Relaxed structures from a DFT study of interstitial N at the Σ3 (111)[1-10] symmetric tilt grain boundary in CsCl-type RhAl

They can include metastable forms and reference structures, such as a clean host or a free molecule. Learned potentials proposed many of the starting structures, and made any amorphous part.

A periodic cell (Al56NRh56), relaxed in r2SCAN with the first 20 atoms held:
113
Lattice="8.4246 0 0 4.2123 7.2959 0 0 0 24.8671" pbc="T T T"
Rh 2.106 1.216 0
Rh 6.318 1.216 0
Rh 4.212 4.864 0
Rh 8.425 4.864 0
Al 0 0 1.223
Al 4.212 0 1.223
Al 2.106 3.648 1.223
Al 6.318 3.648 1.223
Rh 4.212 2.432 1.934
Rh 8.425 2.432 1.934
Rh 6.318 6.08 1.934
Rh 10.531 6.08 1.934
Rh 4.212 2.432 22.933
Rh 8.425 2.432 22.933
Rh 6.318 6.08 22.933
Rh 10.531 6.08 22.933
Al 0 0 23.644
Al 4.212 0 23.644
Al 2.106 3.648 23.644
Al 6.318 3.648 23.644
Al 2.106 1.216 2.708
Al 6.319 1.216 2.706
Al 4.213 4.864 2.706
Al 8.424 4.864 2.706
Rh 2.106 3.647 3.674
Rh 6.319 3.647 3.673
Rh 4.212 7.295 3.674
Rh 8.425 7.295 3.674
Al 4.213 2.431 4.474
Al 8.425 2.43 4.473
Al 6.319 6.079 4.472
Al 10.532 6.079 4.47
Rh 2.106 1.214 5.354
Rh 6.319 1.214 5.351
Rh 4.213 4.863 5.35
Rh 8.425 4.863 5.351
Al 4.212 0 6.207
Al 2.108 3.643 6.207
Al 6.32 3.646 6.208
Al 4.215 7.294 6.211
Rh 4.214 2.429 7.065
Rh 8.427 2.427 7.062
Rh 6.318 6.078 7.062
Rh 10.534 6.078 7.06
Al 6.321 1.216 7.938
Al 4.218 4.859 7.938
Al 8.428 4.861 7.934
Al 2.11 1.213 7.959
Rh 4.203 0.006 8.741
Rh 2.11 3.629 8.741
Rh 6.322 3.645 8.742
Rh 0.016 0.005 8.759
Al 4.205 2.421 9.717
Al 8.438 2.439 9.695
Al 6.336 6.08 9.695
Al 10.526 6.072 9.671
Rh 6.333 1.234 10.47
Rh 4.238 4.859 10.467
Rh 8.454 4.875 10.46
Rh 2.123 1.221 10.595
Al 4.279 0.001 11.202
Al 2.144 3.697 11.202
Al 6.345 3.659 11.205
Al 12.499 7.209 11.186
N 1.045 0.597 12.433
Rh 4.245 2.448 12.434
Rh 8.461 2.649 12.434
Rh 6.528 5.996 12.432
Rh 10.521 6.073 12.434
Al 4.277 0.002 13.665
Al 2.143 3.699 13.665
Al 6.345 3.66 13.662
Al 12.499 7.212 13.682
Rh 2.121 1.225 14.273
Rh 6.331 1.235 14.397
Rh 4.238 4.86 14.399
Rh 8.452 4.877 14.408
Al 4.204 2.423 15.15
Al 8.437 2.44 15.172
Al 6.335 6.082 15.172
Al 10.525 6.074 15.197
Rh 0.015 0.006 16.109
Rh 4.202 0.006 16.126
Rh 2.11 3.631 16.126
Rh 6.321 3.646 16.125
Al 2.109 1.214 16.908
Al 6.32 1.217 16.928
Al 4.217 4.861 16.929
Al 8.427 4.862 16.933
Rh 4.214 2.43 17.802
Rh 8.426 2.428 17.805
Rh 6.317 6.079 17.805
Rh 10.534 6.079 17.807
Al 4.212 0 18.66
Al 2.108 3.644 18.66
Al 6.319 3.646 18.659
Al 4.214 7.295 18.657
Rh 2.106 1.215 19.513
Rh 6.319 1.215 19.516
Rh 4.213 4.863 19.517
Rh 8.425 4.863 19.516
Al 4.213 2.431 20.393
Al 8.425 2.431 20.395
Al 6.318 6.08 20.395
Al 10.531 6.079 20.397
Rh 0 -0.001 21.193
Rh 2.106 3.648 21.193
Rh 6.318 3.647 21.194
Rh 8.425 7.295 21.193
Al 2.106 1.216 22.159
Al 6.319 1.216 22.161
Al 4.213 4.864 22.161
Al 8.424 4.864 22.162

A periodic cell (Al56NRh56), relaxed in r2SCAN with the first 20 atoms held:
113
Lattice="8.4246 0 0 4.2123 7.2959 0 0 0 24.8671" pbc="T T T"
Rh 2.106 1.216 0
Rh 6.318 1.216 0
Rh 4.212 4.864 0
Rh 8.425 4.864 0
Al 0 0 1.223
Al 4.212 0 1.223
Al 2.106 3.648 1.223
Al 6.318 3.648 1.223
Rh 4.212 2.432 1.934
Rh 8.425 2.432 1.934
Rh 6.318 6.08 1.934
Rh 10.531 6.08 1.934
Rh 4.212 2.432 22.933
Rh 8.425 2.432 22.933
Rh 6.318 6.08 22.933
Rh 10.531 6.08 22.933
Al 0 0 23.644
Al 4.212 0 23.644
Al 2.106 3.648 23.644
Al 6.318 3.648 23.644
Al 2.111 1.218 2.711
Al 6.322 1.214 2.724
Al 4.212 4.857 2.711
Al 8.431 4.859 2.711
Rh 2.114 3.643 3.664
Rh 6.324 3.637 3.669
Rh 4.221 7.29 3.665
Rh 8.437 7.295 3.668
Al 4.225 2.423 4.488
Al 8.435 2.425 4.485
Al 6.333 6.07 4.459
Al 10.541 6.072 4.485
Rh 2.126 1.231 5.334
Rh 4.208 4.837 5.333
Rh 8.455 4.845 5.324
Rh 6.334 1.205 5.368
Al 2.122 3.636 6.233
Al 6.345 3.636 6.207
Al 4.235 7.28 6.176
Al 8.446 7.275 6.207
Rh 6.359 6.053 6.947
Rh 4.252 2.405 7.092
Rh 8.437 2.408 7.079
Rh 10.554 6.077 7.08
Al 2.149 1.239 7.928
Al 4.21 4.809 7.927
Al 8.449 4.845 7.928
Al 6.343 1.199 8.091
Rh 4.447 7.154 8.615
Rh 6.322 3.705 8.715
Rh 8.375 7.257 8.716
Rh 2.114 3.639 8.78
Al 6.351 6.056 9.7
N 7.154 0.735 9.799
Al 4.311 2.37 9.812
Al 8.298 2.355 9.758
Al 10.53 6.227 9.761
Rh 2.089 1.223 10.497
Rh 8.453 4.84 10.495
Rh 4.193 4.87 10.495
Al 8.391 0.016 11.154
Al 2.112 3.64 11.241
Al 6.314 3.74 11.178
Al 8.335 7.24 11.177
Rh 6.121 1.316 11.573
Rh 6.296 6.092 12.444
Rh 8.506 2.51 12.533
Rh 10.504 5.962 12.532
Rh 4.007 2.557 12.63
Al 4.207 0.049 13.634
Al 8.388 0.016 13.628
Al 6.271 3.626 13.637
Al 10.461 3.684 13.699
Rh 2.066 1.222 14.408
Rh 6.3 1.225 14.392
Rh 4.184 4.892 14.411
Rh 8.37 4.893 14.399
Al 4.175 2.451 15.194
Al 8.393 2.451 15.177
Al 6.282 6.098 15.152
Al 10.496 6.093 15.176
Rh 4.184 0.016 16.124
Rh 8.393 0.016 16.125
Rh 6.289 3.661 16.125
Rh 10.496 3.665 16.149
Al 2.077 1.225 16.93
Al 6.292 1.229 16.937
Al 4.188 4.881 16.931
Al 8.393 4.879 16.928
Rh 4.187 2.444 17.812
Rh 8.401 2.443 17.812
Rh 6.295 6.092 17.807
Rh 10.507 6.092 17.812
Al 4.192 0.01 18.658
Al 8.405 0.01 18.657
Al 6.298 3.658 18.658
Al 10.51 3.658 18.67
Rh 2.09 1.224 19.519
Rh 6.301 1.225 19.52
Rh 4.197 4.873 19.519
Rh 8.407 4.874 19.518
Al 4.2 2.438 20.397
Al 8.412 2.438 20.396
Al 6.306 6.087 20.395
Al 10.518 6.087 20.396
Rh 4.202 0.005 21.195
Rh 8.415 0.005 21.195
Rh 6.309 3.653 21.195
Rh 10.521 3.654 21.197
Al 2.102 1.218 22.162
Al 6.314 1.218 22.163
Al 4.208 4.866 22.162
Al 8.42 4.866 22.162

A periodic cell (Al56NRh56), relaxed in r2SCAN with the first 20 atoms held:
113
Lattice="8.4246 0 0 4.2123 7.2959 0 0 0 24.8671" pbc="T T T"
Rh 2.106 1.216 0
Rh 6.318 1.216 0
Rh 4.212 4.864 0
Rh 8.425 4.864 0
Al 0 0 1.223
Al 4.212 0 1.223
Al 2.106 3.648 1.223
Al 6.318 3.648 1.223
Rh 4.212 2.432 1.934
Rh 8.425 2.432 1.934
Rh 6.318 6.08 1.934
Rh 10.531 6.08 1.934
Rh 4.212 2.432 22.933
Rh 8.425 2.432 22.933
Rh 6.318 6.08 22.933
Rh 10.531 6.08 22.933
Al 0 0 23.644
Al 4.212 0 23.644
Al 2.106 3.648 23.644
Al 6.318 3.648 23.644
Al 2.108 1.217 2.699
Al 6.323 1.218 2.709
Al 4.216 4.867 2.71
Al 8.427 4.865 2.712
Rh 0.01 0.006 3.669
Rh 4.217 0.003 3.67
Rh 2.111 3.651 3.669
Rh 6.326 3.651 3.669
Al 4.228 2.441 4.473
Al 8.43 2.438 4.48
Al 6.326 6.08 4.48
Al 10.541 6.085 4.473
Rh 2.112 1.218 5.334
Rh 6.341 1.224 5.339
Rh 4.232 4.879 5.339
Rh 8.428 4.866 5.356
Al 4.231 0.007 6.196
Al 2.123 3.658 6.193
Al 6.334 3.655 6.218
Al 4.212 7.295 6.221
Rh 4.261 2.458 7.01
Rh 10.557 6.093 7.028
Rh 8.437 2.442 7.087
Rh 6.335 6.082 7.087
Al 2.028 1.168 7.841
Al 6.348 1.238 7.953
Al 4.249 4.876 7.952
Al 8.459 4.883 7.975
Rh 4.289 0.002 8.693
Rh 2.149 3.712 8.688
Rh 6.354 3.665 8.786
Rh 12.626 7.287 8.8
N 2.843 1.653 9.392
Al 10.504 6.061 9.684
Al 8.473 2.4 9.786
Al 4.364 2.514 9.838
Al 6.32 6.131 9.786
Rh 6.315 1.217 10.532
Rh 4.214 4.854 10.531
Rh 8.424 4.859 10.538
Rh 1.919 1.098 11.157
Al 2.105 3.637 11.198
Al 12.481 7.202 11.248
Al 8.423 7.291 11.201
Al 6.356 3.666 11.27
Rh 4.203 2.423 12.519
Rh 10.493 6.055 12.465
Rh 8.292 2.485 12.574
Rh 6.298 5.934 12.577
Al 6.265 3.611 13.704
Al 10.49 3.63 13.658
Al 4.211 7.288 13.672
Al 8.392 7.261 13.659
Rh 2.087 1.2 14.337
Rh 6.289 1.183 14.402
Rh 4.174 4.845 14.404
Rh 8.401 4.844 14.414
Al 4.182 2.409 15.178
Al 8.401 2.412 15.18
Al 6.294 6.061 15.181
Al 10.504 6.058 15.163
Rh 6.293 3.628 16.147
Rh 10.509 3.626 16.128
Rh 8.399 7.28 16.128
Rh 12.62 7.281 16.129
Al 2.087 1.201 16.916
Al 6.297 1.198 16.933
Al 4.19 4.847 16.933
Al 8.406 4.848 16.936
Rh 4.193 2.417 17.812
Rh 8.407 2.417 17.81
Rh 6.301 6.066 17.811
Rh 10.514 6.067 17.808
Al 6.303 3.636 18.669
Al 10.516 3.636 18.661
Al 8.409 7.285 18.661
Al 12.623 7.285 18.662
Rh 2.094 1.207 19.517
Rh 6.307 1.206 19.519
Rh 4.2 4.856 19.519
Rh 8.413 4.855 19.52
Al 4.203 2.425 20.397
Al 8.416 2.425 20.397
Al 6.309 6.074 20.397
Al 10.522 6.073 20.396
Rh 6.311 3.643 21.197
Rh 10.524 3.643 21.195
Rh 8.418 7.291 21.195
Rh 12.629 7.291 21.195
Al 2.103 1.214 22.161
Al 6.316 1.214 22.163
Al 4.209 4.862 22.163
Al 8.422 4.862 22.163

A periodic cell (Al56NRh56), relaxed in r2SCAN with the first 20 atoms held:
113
Lattice="8.4246 0 0 4.2123 7.2959 0 0 0 24.8671" pbc="T T T"
Rh 2.106 1.216 0
Rh 6.318 1.216 0
Rh 4.212 4.864 0
Rh 8.425 4.864 0
Al 0 0 1.223
Al 4.212 0 1.223
Al 2.106 3.648 1.223
Al 6.318 3.648 1.223
Rh 4.212 2.432 1.934
Rh 8.425 2.432 1.934
Rh 6.318 6.08 1.934
Rh 10.531 6.08 1.934
Rh 4.212 2.432 22.933
Rh 8.425 2.432 22.933
Rh 6.318 6.08 22.933
Rh 10.531 6.08 22.933
Al 0 0 23.644
Al 4.212 0 23.644
Al 2.106 3.648 23.644
Al 6.318 3.648 23.644
Al 2.096 1.221 2.702
Al 6.308 1.222 2.702
Al 4.202 4.869 2.702
Al 8.414 4.87 2.704
Rh 4.189 0.014 3.668
Rh 8.402 0.012 3.668
Rh 6.294 3.659 3.669
Rh 10.509 3.66 3.669
Al 4.182 2.448 4.47
Al 8.394 2.45 4.466
Al 6.288 6.096 4.464
Al 10.499 6.095 4.466
Rh 2.066 1.236 5.342
Rh 6.278 1.237 5.34
Rh 4.173 4.886 5.343
Rh 8.381 4.888 5.34
Al 4.163 0.025 6.203
Al 8.37 0.03 6.196
Al 6.27 3.674 6.203
Al 10.481 3.674 6.201
Rh 8.367 2.474 7.044
Rh 10.464 6.104 7.045
Rh 4.156 2.461 7.056
Rh 6.259 6.111 7.05
Al 2.037 1.251 7.919
Al 6.245 1.254 7.906
Al 4.144 4.901 7.921
Al 8.37 4.892 7.937
Rh 4.134 0.034 8.745
Rh 8.311 0.061 8.703
Rh 6.247 3.693 8.746
Rh 10.464 3.682 8.728
Al 6.316 6.077 9.618
Al 4.092 2.498 9.715
Al 8.334 2.497 9.685
Al 10.427 6.119 9.685
Rh 1.978 1.28 10.421
Rh 6.17 1.297 10.428
Rh 4.091 4.938 10.425
Rh 8.381 4.884 10.511
Al 4.146 0.04 11.23
Al 8.084 0.194 11.231
Al 6.246 3.678 11.229
Al 10.49 3.668 11.209
N 5.456 6.578 11.2
Rh 8.432 2.44 12.447
Rh 10.526 6.069 12.448
Rh 4.237 2.416 12.471
Rh 6.621 5.899 12.741
Al 2.191 3.591 13.674
Al 6.411 3.567 13.692
Al 4.367 7.198 13.654
Al 8.535 7.247 13.692
Rh 2.184 1.164 14.404
Rh 6.411 1.156 14.389
Rh 4.29 4.812 14.405
Rh 8.539 4.791 14.46
Al 4.29 2.381 15.168
Al 8.514 2.376 15.17
Al 6.408 6.021 15.236
Al 10.618 6.021 15.17
Rh 2.187 3.596 16.149
Rh 6.385 3.59 16.147
Rh 4.28 7.251 16.131
Rh 8.502 7.259 16.147
Al 2.171 1.177 16.938
Al 6.383 1.173 16.937
Al 4.274 4.819 16.938
Al 8.497 4.816 16.953
Rh 4.269 2.395 17.82
Rh 8.479 2.391 17.817
Rh 6.375 6.042 17.82
Rh 10.589 6.047 17.817
Al 2.155 3.616 18.668
Al 6.365 3.614 18.672
Al 4.259 7.265 18.666
Al 8.474 7.267 18.672
Rh 2.143 1.189 19.525
Rh 6.357 1.191 19.525
Rh 4.252 4.841 19.524
Rh 8.464 4.839 19.526
Al 4.242 2.413 20.398
Al 8.454 2.413 20.4
Al 6.347 6.061 20.404
Al 10.56 6.061 20.4
Rh 2.129 3.634 21.198
Rh 6.34 3.634 21.199
Rh 4.234 7.282 21.198
Rh 8.447 7.282 21.199
Al 2.115 1.21 22.164
Al 6.329 1.21 22.164
Al 4.222 4.858 22.164
Al 8.435 4.857 22.166

A slab (Al56NRh56), relaxed in r2SCAN with the first 20 atoms held:
113
Lattice="8.4246 0 0 4.2123 7.2959 0 0 0 36.31" pbc="T T F"
Rh 4.208 2.438 16.63
Rh 8.42 2.438 16.63
Rh 6.314 6.086 16.63
Rh 10.526 6.086 16.63
Al 4.208 0.006 17.323
Al 8.421 0.006 17.323
Al 6.314 3.654 17.323
Al 10.527 3.654 17.323
Rh 2.102 1.222 18.542
Rh 6.314 1.222 18.542
Rh 4.208 4.87 18.542
Rh 8.42 4.87 18.542
Al 4.208 0.006 19.759
Al 8.421 0.006 19.759
Al 6.314 3.654 19.759
Al 10.527 3.654 19.759
Rh 4.208 2.438 20.448
Rh 8.42 2.438 20.448
Rh 6.314 6.086 20.448
Rh 10.526 6.086 20.448
Rh 4.208 2.438 6.501
Rh 8.42 2.438 6.501
Rh 6.314 6.085 6.501
Rh 10.526 6.085 6.501
Al 4.207 0.007 7.134
Al 8.42 0.007 7.134
Al 6.314 3.654 7.134
Al 10.526 3.654 7.134
Rh 2.101 1.222 8.092
Rh 6.314 1.222 8.092
Rh 4.207 4.87 8.092
Rh 8.42 4.87 8.092
Al 4.207 2.438 8.888
Al 8.42 2.438 8.888
Al 6.314 6.086 8.888
Al 10.526 6.086 8.888
Rh 4.208 0.006 9.799
Rh 8.42 0.006 9.799
Rh 6.314 3.654 9.799
Rh 10.526 3.654 9.799
Al 2.101 1.221 10.591
Al 6.314 1.221 10.591
Al 4.208 4.869 10.591
Al 8.42 4.869 10.591
Rh 4.208 2.438 11.5
Rh 8.42 2.438 11.5
Rh 6.314 6.086 11.5
Rh 10.526 6.086 11.5
Al 4.208 0.005 12.32
Al 8.42 0.005 12.32
Al 6.314 3.653 12.32
Al 10.526 3.653 12.32
Rh 2.102 1.222 13.199
Rh 6.314 1.222 13.199
Rh 4.208 4.87 13.199
Rh 8.42 4.87 13.199
Al 4.208 2.437 14.073
Al 8.42 2.437 14.073
Al 6.314 6.085 14.073
Al 10.526 6.085 14.073
Rh 4.208 0.005 14.877
Rh 8.42 0.005 14.877
Rh 6.314 3.653 14.877
Rh 10.526 3.653 14.877
Al 2.102 1.222 15.833
Al 6.314 1.222 15.833
Al 4.208 4.87 15.833
Al 8.42 4.87 15.833
Al 2.102 1.221 21.242
Al 6.314 1.221 21.249
Al 4.208 4.87 21.244
Al 8.42 4.87 21.244
Rh 4.205 0.003 22.204
Rh 8.423 0.003 22.204
Rh 6.314 3.653 22.2
Rh 10.526 3.653 22.199
Al 4.211 2.434 23.01
Al 8.417 2.434 23.01
Al 6.314 6.085 23.018
Al 10.526 6.087 23.009
Rh 2.102 1.22 23.874
Rh 6.314 1.217 23.877
Rh 4.213 4.87 23.877
Rh 8.415 4.87 23.877
Al 6.314 3.65 24.749
Al 10.526 3.656 24.736
Al 4.206 0.005 24.772
Al 8.421 0.005 24.772
Rh 4.221 2.431 25.586
Rh 8.407 2.431 25.586
Rh 6.314 6.086 25.616
Rh 10.526 6.099 25.575
Al 2.102 1.235 26.442
Al 6.314 1.209 26.51
Al 4.203 4.875 26.463
Al 8.425 4.875 26.463
Rh 10.526 3.687 27.204
Rh 0.005 0 27.311
Rh 4.199 0 27.311
Rh 6.314 3.645 27.267
Al 4.259 2.411 28.267
Al 8.368 2.411 28.267
Al 6.314 6.069 28.347
Al 10.526 6.085 28.284
Rh 2.102 1.458 28.877
Rh 4.193 4.807 28.943
Rh 8.435 4.807 28.943
Rh 6.314 1.158 29.042
Al 6.314 3.588 29.797
Al 10.526 3.737 29.766
Al 4.43 7.149 29.912
Al 8.198 7.15 29.912
N 6.314 7.073 30.108

A slab (Al56NRh56), relaxed in r2SCAN with the first 20 atoms held:
113
Lattice="8.4246 0 0 4.2123 7.2959 0 0 0 36.31" pbc="T T F"
Rh 4.208 2.438 16.63
Rh 8.42 2.438 16.63
Rh 6.314 6.086 16.63
Rh 10.526 6.086 16.63
Al 4.208 0.006 17.323
Al 8.421 0.006 17.323
Al 6.314 3.654 17.323
Al 10.527 3.654 17.323
Rh 2.102 1.222 18.542
Rh 6.314 1.222 18.542
Rh 4.208 4.87 18.542
Rh 8.42 4.87 18.542
Al 4.208 0.006 19.759
Al 8.421 0.006 19.759
Al 6.314 3.654 19.759
Al 10.527 3.654 19.759
Rh 4.208 2.438 20.448
Rh 8.42 2.438 20.448
Rh 6.314 6.086 20.448
Rh 10.526 6.086 20.448
Rh 4.208 2.438 6.5
Rh 8.42 2.438 6.5
Rh 6.314 6.086 6.5
Rh 10.526 6.085 6.5
Al 4.207 0.007 7.134
Al 8.42 0.007 7.134
Al 6.314 3.655 7.134
Al 10.526 3.655 7.134
Rh 2.101 1.222 8.091
Rh 6.314 1.222 8.092
Rh 4.207 4.87 8.092
Rh 8.42 4.87 8.091
Al 4.207 2.438 8.887
Al 8.42 2.438 8.887
Al 6.314 6.086 8.887
Al 10.526 6.086 8.888
Rh 4.207 0.006 9.799
Rh 8.42 0.006 9.799
Rh 6.314 3.654 9.799
Rh 10.526 3.654 9.799
Al 2.101 1.221 10.591
Al 6.314 1.221 10.591
Al 4.208 4.869 10.591
Al 8.42 4.869 10.591
Rh 4.208 2.438 11.499
Rh 8.42 2.438 11.5
Rh 6.314 6.086 11.5
Rh 10.526 6.086 11.499
Al 4.208 0.005 12.319
Al 8.42 0.005 12.319
Al 6.314 3.653 12.319
Al 10.526 3.653 12.319
Rh 2.101 1.222 13.199
Rh 6.314 1.222 13.199
Rh 4.208 4.87 13.199
Rh 8.42 4.87 13.199
Al 4.208 2.437 14.073
Al 8.42 2.437 14.073
Al 6.314 6.085 14.073
Al 10.526 6.085 14.073
Rh 4.208 0.005 14.877
Rh 8.42 0.005 14.877
Rh 6.314 3.653 14.877
Rh 10.526 3.654 14.877
Al 2.102 1.222 15.833
Al 6.314 1.222 15.833
Al 4.208 4.87 15.833
Al 8.42 4.87 15.833
Al 2.102 1.222 21.243
Al 6.314 1.223 21.242
Al 4.208 4.869 21.242
Al 8.42 4.869 21.241
Rh 4.209 0.005 22.204
Rh 8.419 0.005 22.203
Rh 6.314 3.653 22.206
Rh 10.527 3.654 22.204
Al 4.209 2.438 23.013
Al 8.419 2.438 23.004
Al 6.314 6.084 23.005
Al 10.527 6.085 23.009
Rh 2.104 1.222 23.88
Rh 6.313 1.225 23.88
Rh 4.211 4.866 23.88
Rh 8.418 4.867 23.882
Al 8.417 0.002 24.747
Al 4.211 0.008 24.752
Al 6.318 3.654 24.767
Al 10.531 3.653 24.752
Rh 4.213 2.438 25.613
Rh 8.428 2.424 25.589
Rh 6.308 6.096 25.59
Rh 10.529 6.086 25.587
Al 2.104 1.222 26.467
Al 6.312 1.221 26.474
Al 4.208 4.865 26.474
Al 8.429 4.873 26.456
Rh 4.215 0.01 27.275
Rh 6.342 3.668 27.27
Rh 10.534 3.657 27.273
Rh 12.619 7.291 27.277
Al 8.428 2.451 28.242
Al 6.329 6.085 28.24
Al 4.146 2.4 28.316
Al 10.574 6.112 28.326
Rh 2.068 1.203 28.964
Rh 6.361 1.255 28.963
Rh 4.262 4.888 28.963
Rh 8.488 4.909 28.965
Al 0.023 0.014 29.788
Al 10.449 3.583 29.796
Al 8.32 7.269 29.797
N 5.086 2.936 29.855
Al 6.633 3.844 29.969

A slab (Al56NRh56), relaxed in r2SCAN with the first 20 atoms held:
113
Lattice="8.4246 0 0 4.2123 7.2959 0 0 0 36.31" pbc="T T F"
Rh 4.208 2.438 16.63
Rh 8.42 2.438 16.63
Rh 6.314 6.086 16.63
Rh 10.526 6.086 16.63
Al 4.208 0.006 17.323
Al 8.421 0.006 17.323
Al 6.314 3.654 17.323
Al 10.527 3.654 17.323
Rh 2.102 1.222 18.542
Rh 6.314 1.222 18.542
Rh 4.208 4.87 18.542
Rh 8.42 4.87 18.542
Al 4.208 0.006 19.759
Al 8.421 0.006 19.759
Al 6.314 3.654 19.759
Al 10.527 3.654 19.759
Rh 4.208 2.438 20.448
Rh 8.42 2.438 20.448
Rh 6.314 6.086 20.448
Rh 10.526 6.086 20.448
N 0.925 0.539 5.793
Rh 8.623 2.215 6.444
Rh 6.224 6.368 6.446
Rh 4.228 2.445 6.503
Rh 10.428 6.026 6.478
Al 6.354 3.674 7.048
Al 4.225 0.013 7.155
Al 2.121 3.66 7.157
Al 12.438 7.187 7.254
Rh 8.372 4.839 8.027
Rh 6.32 1.249 8.074
Rh 4.238 4.858 8.074
Rh 2.144 1.243 8.153
Al 4.219 2.442 8.899
Al 8.424 2.441 8.879
Al 6.321 6.083 8.88
Al 10.506 6.071 8.886
Rh 4.214 0.001 9.794
Rh 8.417 0.003 9.805
Rh 6.32 3.655 9.788
Rh 10.527 3.657 9.794
Al 2.102 1.219 10.619
Al 6.318 1.222 10.59
Al 4.213 4.869 10.589
Al 8.419 4.867 10.574
Rh 4.212 2.439 11.499
Rh 8.422 2.437 11.496
Rh 6.316 6.085 11.496
Rh 10.523 6.082 11.495
Al 4.21 0.002 12.323
Al 8.419 0.003 12.327
Al 6.316 3.653 12.315
Al 10.526 3.655 12.323
Rh 2.104 1.222 13.203
Rh 6.314 1.22 13.198
Rh 4.208 4.87 13.198
Rh 8.419 4.868 13.194
Al 4.209 2.437 14.077
Al 8.42 2.438 14.074
Al 6.314 6.084 14.074
Al 10.525 6.084 14.074
Rh 4.208 0.004 14.877
Rh 8.421 0.005 14.878
Rh 6.314 3.653 14.875
Rh 10.526 3.653 14.877
Al 2.102 1.222 15.838
Al 6.314 1.222 15.835
Al 4.208 4.869 15.835
Al 8.42 4.869 15.833
Al 2.102 1.222 21.248
Al 6.314 1.222 21.247
Al 4.208 4.87 21.247
Al 8.42 4.87 21.247
Rh 4.208 0.005 22.202
Rh 8.42 0.005 22.202
Rh 6.314 3.654 22.202
Rh 10.526 3.653 22.202
Al 4.208 2.438 23.013
Al 8.42 2.438 23.013
Al 6.314 6.085 23.013
Al 10.526 6.085 23.013
Rh 2.102 1.222 23.878
Rh 6.314 1.222 23.878
Rh 4.208 4.87 23.878
Rh 8.42 4.87 23.878
Al 4.208 0.006 24.753
Al 8.42 0.006 24.753
Al 6.314 3.654 24.753
Al 10.526 3.654 24.753
Rh 4.208 2.438 25.588
Rh 8.42 2.438 25.588
Rh 6.314 6.086 25.588
Rh 10.526 6.086 25.588
Al 2.102 1.222 26.476
Al 6.314 1.222 26.476
Al 4.208 4.87 26.476
Al 8.42 4.87 26.476
Rh 4.208 0.007 27.26
Rh 8.42 0.007 27.26
Rh 6.314 3.655 27.26
Rh 10.526 3.655 27.26
Al 4.208 2.439 28.317
Al 8.42 2.439 28.317
Al 6.314 6.087 28.317
Al 10.526 6.087 28.317
Rh 2.102 1.223 28.96
Rh 6.314 1.223 28.96
Rh 4.208 4.871 28.96
Rh 8.42 4.871 28.96
Al 4.208 0.006 29.818
Al 8.42 0.006 29.818
Al 6.314 3.654 29.818
Al 10.526 3.654 29.818
